Relaxed structures: I-42m Cu2HgGeS4(001) on F-43m GaP(110)

2 cells of Cu2HgGeS4(001) on 3 of GaP(110), with [010] along [001]; the film is strained by +5.0% and −1.0% in the plane and −2.6% along its normal. The learned potential PET-MAD placed the film on the substrate, for up to three pairs of terminations. DFT then relaxed up to 6 Å on each side of the interface, with the rest of the substrate held and the rest of the film rigid, and the same atoms of each slab alone.

The interface (20 Cu, 30 Ga, 10 Ge, 10 Hg, 30 P and 40 S atoms), relaxed in r2SCAN+rVV10:
140
Lattice="0 5.4344 0 -11.5282 0 0 0 0 57.6" pbc="T T F"
P -7.692 1.202 6.953
P -3.849 1.202 6.953
P -0.006 1.202 6.953
Ga -9.613 2.338 7.553
Ga -5.77 2.338 7.553
Ga -1.927 2.338 7.553
Ga -7.686 0.001 9.002
Ga -3.843 0.001 9.002
Ga -0.001 0.001 9.002
P -9.609 4.078 9.088
P -5.766 4.078 9.088
P -1.923 4.078 9.088
P -7.686 1.336 10.98
P -3.843 1.336 10.98
P -0.001 1.336 10.98
Ga -9.606 2.704 11.017
Ga -5.763 2.704 11.017
Ga -1.92 2.704 11.017
Ga -7.685 0 12.915
Ga -3.843 0 12.915
Ga 0 0 12.915
P -9.607 4.076 12.915
P -5.764 4.076 12.915
P -1.921 4.076 12.915
P -7.685 1.359 14.837
P -3.843 1.359 14.837
P 0 1.359 14.837
Ga -9.607 2.717 14.837
Ga -5.764 2.717 14.837
Ga -1.921 2.717 14.837
Ga -7.685 0 16.758
Ga -3.843 0 16.758
Ga 0 0 16.758
P -9.607 4.076 16.758
P -5.764 4.076 16.758
P -1.921 4.076 16.758
P -7.685 1.359 18.68
P -3.843 1.359 18.68
P 0 1.359 18.68
Ga -9.607 2.717 18.68
Ga -5.764 2.717 18.68
Ga -1.921 2.717 18.68
Ga -3.84 0.007 20.607
P -9.61 4.069 20.593
P -5.76 4.071 20.604
P -1.928 4.056 20.63
Ga -7.68 5.421 20.581
Ga -0.013 5.422 20.594
P -7.673 1.363 22.502
P -3.862 1.407 22.533
P 0.001 1.365 22.528
Ga -9.596 2.703 22.516
Ga -1.917 2.737 22.616
Ga -5.783 2.767 22.578
Ga -11.501 5.137 24.149
Ga -7.644 5.126 24.106
Ga -3.913 5.163 24.14
P -9.575 3.913 24.522
P -5.778 3.904 24.644
P -1.945 4.036 24.602
Cu -9.005 3.268 26.586
Cu -2.629 3.399 26.654
S -7.569 1.74 27.237
S -1.591 1.627 27.385
S -4.19 4.835 27.352
S -10.181 4.928 27.508
Hg -5.919 3.271 28.503
Ge -8.777 0.623 28.81
Ge -2.96 0.586 28.818
Hg -0.171 3.261 28.76
S -4.301 1.874 30.077
S -7.403 4.811 30.075
S -10.01 1.888 30.193
S -1.691 4.802 30.209
Cu -5.855 0.627 31.25
Cu -0.087 0.633 31.28
Cu -3.018 3.298 31.331
Cu -8.696 3.392 31.327
S -7.147 2.117 32.451
S -1.383 2.117 32.451
S -10.335 4.563 32.452
S -4.571 4.563 32.452
Hg -8.74 0.62 33.831
Hg -2.976 0.62 33.831
Ge -5.859 3.339 33.843
Ge -0.095 3.339 33.843
S -10.328 2.112 35.224
S -4.564 2.112 35.224
S -7.151 4.567 35.226
S -1.387 4.567 35.226
Cu -5.859 0.625 36.395
Cu -0.095 0.625 36.395
Cu -8.741 3.339 36.367
Cu -2.977 3.339 36.367
S -7.453 1.846 37.536
S -1.689 1.846 37.536
S -10.03 4.835 37.536
S -4.265 4.835 37.536
Ge -8.741 0.622 38.927
Ge -2.977 0.622 38.927
Hg -5.858 3.337 38.916
Hg -0.094 3.337 38.916
S -10.033 1.85 40.311
S -4.269 1.85 40.311
S -7.447 4.829 40.309
S -1.682 4.829 40.309
Cu -5.859 0.622 41.452
Cu -0.095 0.622 41.452
Cu -8.741 3.342 41.48
Cu -2.977 3.342 41.48
S -7.147 2.117 42.621
S -1.383 2.117 42.621
S -10.335 4.563 42.621
S -4.571 4.563 42.621
Hg -8.74 0.62 44.001
Hg -2.976 0.62 44.001
Ge -5.859 3.339 44.012
Ge -0.095 3.339 44.012
S -10.328 2.112 45.394
S -4.564 2.112 45.394
S -7.151 4.567 45.396
S -1.387 4.567 45.396
Cu -8.739 3.336 46.523
Cu -2.975 3.336 46.523
Cu -5.856 0.621 46.571
Cu -0.092 0.621 46.571
S -7.438 1.862 47.687
S -1.674 1.862 47.687
S -10.037 4.816 47.687
S -4.273 4.816 47.687
Ge -8.739 0.623 49.056
Ge -2.975 0.623 49.056
Hg -5.858 3.338 49.181
Hg -0.094 3.338 49.181
S -10.092 1.716 50.491
S -4.328 1.716 50.491
S -7.382 4.965 50.49
S -1.618 4.965 50.49
Cu -8.743 3.345 50.647
Cu -2.979 3.345 50.647

The strained slab of I-42m Cu2HgGeS4(001) alone (20 Cu, 10 Ge, 10 Hg and 40 S atoms), relaxed in r2SCAN+rVV10:
80
Lattice="0 5.4344 0 -11.5282 0 0 0 0 38.4" pbc="T T F"
Cu -8.748 3.347 7.457
Cu -2.984 3.347 7.458
S -7.394 1.723 7.612
S -1.629 1.723 7.613
S -10.099 4.973 7.612
S -4.335 4.973 7.613
Hg -5.861 3.345 8.948
Hg -0.097 3.345 8.948
Ge -8.745 0.629 9.054
Ge -2.981 0.629 9.054
S -10.04 1.865 10.425
S -4.276 1.866 10.425
S -7.448 4.826 10.423
S -1.684 4.826 10.424
Cu -5.863 0.629 11.548
Cu -0.099 0.628 11.549
Cu -8.745 3.347 11.599
Cu -2.98 3.347 11.599
S -7.151 2.123 12.726
S -1.387 2.123 12.726
S -10.339 4.569 12.726
S -4.575 4.569 12.726
Hg -8.744 0.626 14.105
Hg -2.98 0.626 14.105
Ge -5.863 3.345 14.117
Ge -0.099 3.345 14.117
S -10.332 2.118 15.499
S -4.568 2.118 15.499
S -7.155 4.573 15.501
S -1.391 4.573 15.501
Cu -8.745 3.345 16.641
Cu -2.981 3.345 16.641
Cu -5.863 0.631 16.67
Cu -0.099 0.631 16.67
S -7.457 1.851 17.811
S -1.693 1.851 17.811
S -10.033 4.84 17.811
S -4.269 4.84 17.811
Ge -8.745 0.628 19.202
Ge -2.981 0.628 19.202
Hg -5.862 3.343 19.19
Hg -0.098 3.343 19.19
S -10.037 1.856 20.585
S -4.273 1.856 20.585
S -7.45 4.835 20.584
S -1.686 4.835 20.584
Cu -5.863 0.628 21.726
Cu -0.099 0.628 21.726
Cu -8.745 3.348 21.755
Cu -2.981 3.348 21.755
S -7.151 2.123 22.896
S -1.387 2.123 22.896
S -10.339 4.569 22.896
S -4.575 4.569 22.896
Hg -8.744 0.626 24.275
Hg -2.98 0.626 24.275
Ge -5.863 3.345 24.287
Ge -0.099 3.345 24.287
S -10.332 2.118 25.668
S -4.568 2.118 25.668
S -7.155 4.573 25.67
S -1.391 4.573 25.67
Cu -5.86 0.627 26.845
Cu -0.096 0.627 26.845
Cu -8.743 3.342 26.798
Cu -2.979 3.342 26.798
S -7.442 1.868 27.962
S -1.677 1.868 27.962
S -10.041 4.822 27.962
S -4.277 4.822 27.962
Ge -8.743 0.628 29.33
Ge -2.978 0.628 29.33
Hg -5.862 3.344 29.456
Hg -0.098 3.344 29.456
S -10.096 1.722 30.766
S -4.332 1.722 30.766
S -7.386 4.971 30.765
S -1.621 4.971 30.765
Cu -8.746 3.351 30.922
Cu -2.982 3.351 30.922
